Relaxed structures: P21/m HfSe3(001) on Fd-3m Ca2Ta2O7(110)

4 cells of HfSe3(001) on 1 of Ca2Ta2O7(110), with [010] along [1-10]; the film is strained by −1.1% and −3.2% in the plane and +1.4% along its normal. The learned potential PET-MAD placed the film on the substrate, for up to three pairs of terminations. DFT then relaxed up to 6 Å on each side of the interface, with the rest of the substrate held and the rest of the film rigid, and the same atoms of each slab alone.

The interface (20 Ca, 24 Hf, 70 O, 72 Se and 20 Ta atoms), relaxed in r2SCAN+rVV10:
206
Lattice="7.3624 0 0 0 10.412 0 0 0 60.48" pbc="T T F"
O 1.496 2.85 6.752
O 5.858 2.854 6.755
Ta 7.36 3.796 7.251
Ca 3.674 3.957 7.261
O 1.374 5.404 7.509
O 5.997 5.409 7.509
O 3.683 6.171 8.669
Ca 1.878 1.303 8.873
Ca 5.479 1.301 8.876
O 3.678 2.781 9.019
O 0.001 7.269 8.977
O 3.68 10.106 9.008
O 7.361 3.283 9.051
Ta 1.757 6.418 9.064
Ta 5.605 6.418 9.065
O 7.361 0.306 9.203
O 2.258 7.916 10.219
O 5.108 7.92 10.22
O 1.47 5.216 10.448
O 5.891 5.217 10.449
Ta 3.681 9.238 10.626
Ca 0 9.182 10.758
Ta 0 3.818 10.924
Ca 3.681 3.782 10.981
O 2.255 0.044 11.286
O 5.104 0.046 11.288
O 1.455 2.666 11.27
O 5.905 2.667 11.269
O 0 0.595 12.682
Ta 1.841 1.302 12.682
Ta 5.522 1.302 12.682
O 3.681 2.008 12.682
O 0 4.611 12.682
O 3.681 5.206 12.682
Ca 1.841 6.508 12.682
Ca 5.522 6.508 12.682
O 0 7.809 12.682
O 3.681 8.404 12.682
O 2.261 0 14.102
O 5.101 0 14.102
O 1.42 2.603 14.102
O 5.943 2.603 14.102
Ta 0 3.905 14.523
Ca 3.681 3.905 14.523
Ca 0 9.111 14.523
Ta 3.681 9.111 14.523
O 1.42 5.206 14.944
O 5.943 5.206 14.944
O 2.261 7.809 14.944
O 5.101 7.809 14.944
O 0 0 16.363
Ca 1.841 1.302 16.363
Ca 5.522 1.302 16.363
O 3.681 2.603 16.363
O 0 3.198 16.363
O 3.681 5.801 16.363
Ta 1.841 6.508 16.363
Ta 5.522 6.508 16.363
O 0 7.214 16.363
O 3.681 9.817 16.363
O 1.42 5.206 17.783
O 5.943 5.206 17.783
O 2.261 7.809 17.783
O 5.101 7.809 17.783
Ta 0 3.905 18.204
Ca 3.681 3.905 18.204
Ca 0 9.111 18.204
Ta 3.681 9.111 18.204
O 2.261 0 18.625
O 5.101 0 18.625
O 1.42 2.603 18.625
O 5.943 2.603 18.625
O 0 0.629 20.026
Ta 1.853 1.25 20.023
Ta 5.509 1.25 20.023
O 3.681 2.031 20.02
O 0 4.687 20.037
O 3.681 5.269 20.006
Ca 1.894 6.655 20.006
Ca 5.468 6.655 20.006
O 0 7.868 20.089
O 3.681 8.469 20.058
O 1.438 2.66 21.419
O 5.924 2.66 21.419
O 2.256 0.043 21.456
O 5.106 0.043 21.456
Ca 3.681 3.815 21.68
Ta 0 3.83 21.76
Ca 0 9.178 22.022
Ta 3.681 9.26 22.166
O 1.489 5.232 22.267
O 5.873 5.232 22.267
O 2.257 7.934 22.514
O 5.105 7.933 22.514
O 0 0.312 23.547
O 3.681 2.817 23.643
O 0 3.334 23.64
Ta 1.758 6.413 23.655
Ta 5.604 6.413 23.655
Ca 1.865 1.368 23.817
Ca 5.497 1.368 23.817
O 0 7.26 23.756
O 3.681 10.134 23.766
O 3.681 6.18 24.054
O 1.387 5.37 25.197
O 5.975 5.37 25.197
Ca 3.681 4 25.393
Ta 0 3.777 25.474
O 1.496 2.769 25.87
O 5.865 2.769 25.869
Se 7.361 9.681 28.219
Se 3.676 1.482 28.283
Se 7.36 4.45 28.313
Se 3.676 6.699 28.276
Se 3.679 9.518 28.448
Se 7.358 1.618 28.528
Se 3.679 4.311 28.496
Se 7.358 6.83 28.47
Hf 1.836 0.359 29.992
Hf 5.52 0.359 29.993
Hf 1.841 5.591 30.014
Hf 5.514 5.591 30.014
Se 1.838 2.972 31.035
Se 5.517 2.972 31.035
Se 1.836 8.177 31.032
Se 5.519 8.177 31.032
Se 3.678 0.374 31.99
Se 7.359 0.358 31.994
Se 3.678 5.583 31.997
Se 7.359 5.567 31.995
Hf 3.678 2.97 33.021
Hf 7.359 2.97 33.021
Hf 3.678 8.176 33.021
Hf 7.359 8.176 33.021
Se 1.825 4.157 34.632
Se 5.506 4.157 34.632
Se 1.825 9.363 34.632
Se 5.506 9.363 34.632
Se 1.85 1.807 34.661
Se 5.531 1.807 34.661
Se 1.85 7.013 34.661
Se 5.531 7.013 34.661
Se -0.001 0.385 37.934
Se 3.681 0.385 37.934
Se 3.674 2.734 37.928
Se 7.356 2.734 37.928
Se -0.001 5.591 37.934
Se 3.681 5.591 37.934
Se 3.674 7.94 37.928
Se 7.356 7.94 37.928
Hf 1.837 1.565 39.557
Hf 5.518 1.565 39.557
Hf 1.837 6.771 39.557
Hf 5.518 6.771 39.557
Se 1.837 4.166 40.577
Se 5.518 4.166 40.577
Se 1.837 9.372 40.577
Se 5.518 9.372 40.577
Se 3.678 1.56 41.544
Se 7.359 1.56 41.544
Se 3.678 6.766 41.544
Se 7.359 6.766 41.544
Hf 3.678 4.162 42.564
Hf 7.359 4.162 42.564
Hf 3.678 9.368 42.564
Hf 7.359 9.368 42.564
Se 1.825 0.143 44.175
Se 5.506 0.143 44.175
Se 1.85 2.999 44.204
Se 5.531 2.999 44.204
Se 1.825 5.349 44.175
Se 5.506 5.349 44.175
Se 1.85 8.205 44.204
Se 5.531 8.205 44.204
Se -0.001 1.577 47.477
Se 3.681 1.577 47.477
Se 3.674 3.926 47.471
Se 7.356 3.926 47.471
Se -0.001 6.783 47.477
Se 3.681 6.783 47.477
Se 3.674 9.132 47.471
Se 7.356 9.132 47.471
Hf 1.837 2.757 49.1
Hf 5.518 2.757 49.1
Hf 1.837 7.963 49.1
Hf 5.518 7.963 49.1
Se 1.835 0.152 50.125
Se 5.517 0.152 50.125
Se 1.835 5.358 50.125
Se 5.517 5.358 50.125
Se 3.678 2.761 51.085
Se 7.359 2.761 51.085
Se 3.678 7.967 51.085
Se 7.359 7.967 51.085
Hf 3.675 0.157 52.12
Hf 7.356 0.157 52.12
Hf 3.675 5.363 52.12
Hf 7.356 5.363 52.12
Se 1.825 1.351 53.717
Se 5.507 1.351 53.717
Se 1.845 4.184 53.747
Se 5.526 4.184 53.747
Se 1.825 6.557 53.717
Se 5.507 6.557 53.717
Se 1.845 9.39 53.747
Se 5.526 9.39 53.747

The strained slab of P21/m HfSe3(001) alone (24 Hf and 72 Se atoms), relaxed in r2SCAN+rVV10:
96
Lattice="7.3624 0 0 0 10.412 0 0 0 38.4" pbc="T T F"
Se 3.674 1.54 6.534
Se 7.355 1.544 6.54
Se 0 4.375 6.502
Se 3.681 4.37 6.508
Se 3.674 6.746 6.534
Se 7.355 6.75 6.54
Se -0.001 9.581 6.502
Se 3.681 9.577 6.508
Hf 1.837 0.344 8.15
Hf 5.518 0.344 8.15
Hf 1.837 5.55 8.15
Hf 5.518 5.55 8.15
Se 1.837 2.947 9.175
Se 5.518 2.947 9.175
Se 1.837 8.153 9.175
Se 5.518 8.153 9.175
Se 3.677 0.344 10.138
Se 7.359 0.344 10.138
Se 3.677 5.55 10.138
Se 7.359 5.55 10.138
Hf 3.677 2.947 11.163
Hf 7.358 2.947 11.163
Hf 3.677 8.153 11.163
Hf 7.358 8.153 11.163
Se 1.849 1.784 12.803
Se 5.53 1.784 12.803
Se 1.825 4.134 12.774
Se 5.506 4.134 12.774
Se 1.849 6.99 12.803
Se 5.53 6.99 12.803
Se 1.825 9.34 12.774
Se 5.506 9.34 12.774
Se 3.68 0.362 16.076
Se 7.362 0.362 16.076
Se 3.674 2.711 16.07
Se 7.355 2.711 16.07
Se 3.68 5.568 16.076
Se 7.362 5.568 16.076
Se 3.674 7.917 16.07
Se 7.355 7.917 16.07
Hf 1.837 1.542 17.699
Hf 5.518 1.542 17.699
Hf 1.837 6.748 17.699
Hf 5.518 6.748 17.699
Se 1.837 4.143 18.719
Se 5.518 4.143 18.719
Se 1.837 9.349 18.719
Se 5.518 9.349 18.719
Se 3.677 1.537 19.686
Se 7.358 1.537 19.686
Se 3.677 6.743 19.686
Se 7.358 6.743 19.686
Hf 3.677 4.139 20.706
Hf 7.358 4.139 20.706
Hf 3.677 9.345 20.706
Hf 7.358 9.345 20.706
Se 1.825 0.12 22.317
Se 5.506 0.12 22.317
Se 1.849 2.976 22.346
Se 5.53 2.976 22.346
Se 1.825 5.326 22.317
Se 5.506 5.326 22.317
Se 1.849 8.182 22.346
Se 5.53 8.182 22.346
Se 3.68 1.554 25.619
Se 7.362 1.554 25.619
Se 3.674 3.903 25.613
Se 7.355 3.903 25.613
Se 3.68 6.76 25.619
Se 7.362 6.76 25.619
Se 3.674 9.109 25.613
Se 7.355 9.109 25.613
Hf 1.837 2.734 27.242
Hf 5.518 2.734 27.242
Hf 1.837 7.94 27.242
Hf 5.518 7.94 27.242
Se 1.835 0.129 28.268
Se 5.516 0.129 28.268
Se 1.835 5.335 28.268
Se 5.516 5.335 28.268
Se 3.677 2.738 29.227
Se 7.359 2.738 29.227
Se 3.677 7.944 29.227
Se 7.359 7.944 29.227
Hf 3.675 0.134 30.262
Hf 7.356 0.134 30.262
Hf 3.675 5.34 30.262
Hf 7.356 5.34 30.262
Se 1.825 1.328 31.859
Se 5.506 1.328 31.859
Se 1.845 4.161 31.889
Se 5.526 4.161 31.889
Se 1.825 6.534 31.859
Se 5.506 6.534 31.859
Se 1.845 9.367 31.889
Se 5.526 9.367 31.889
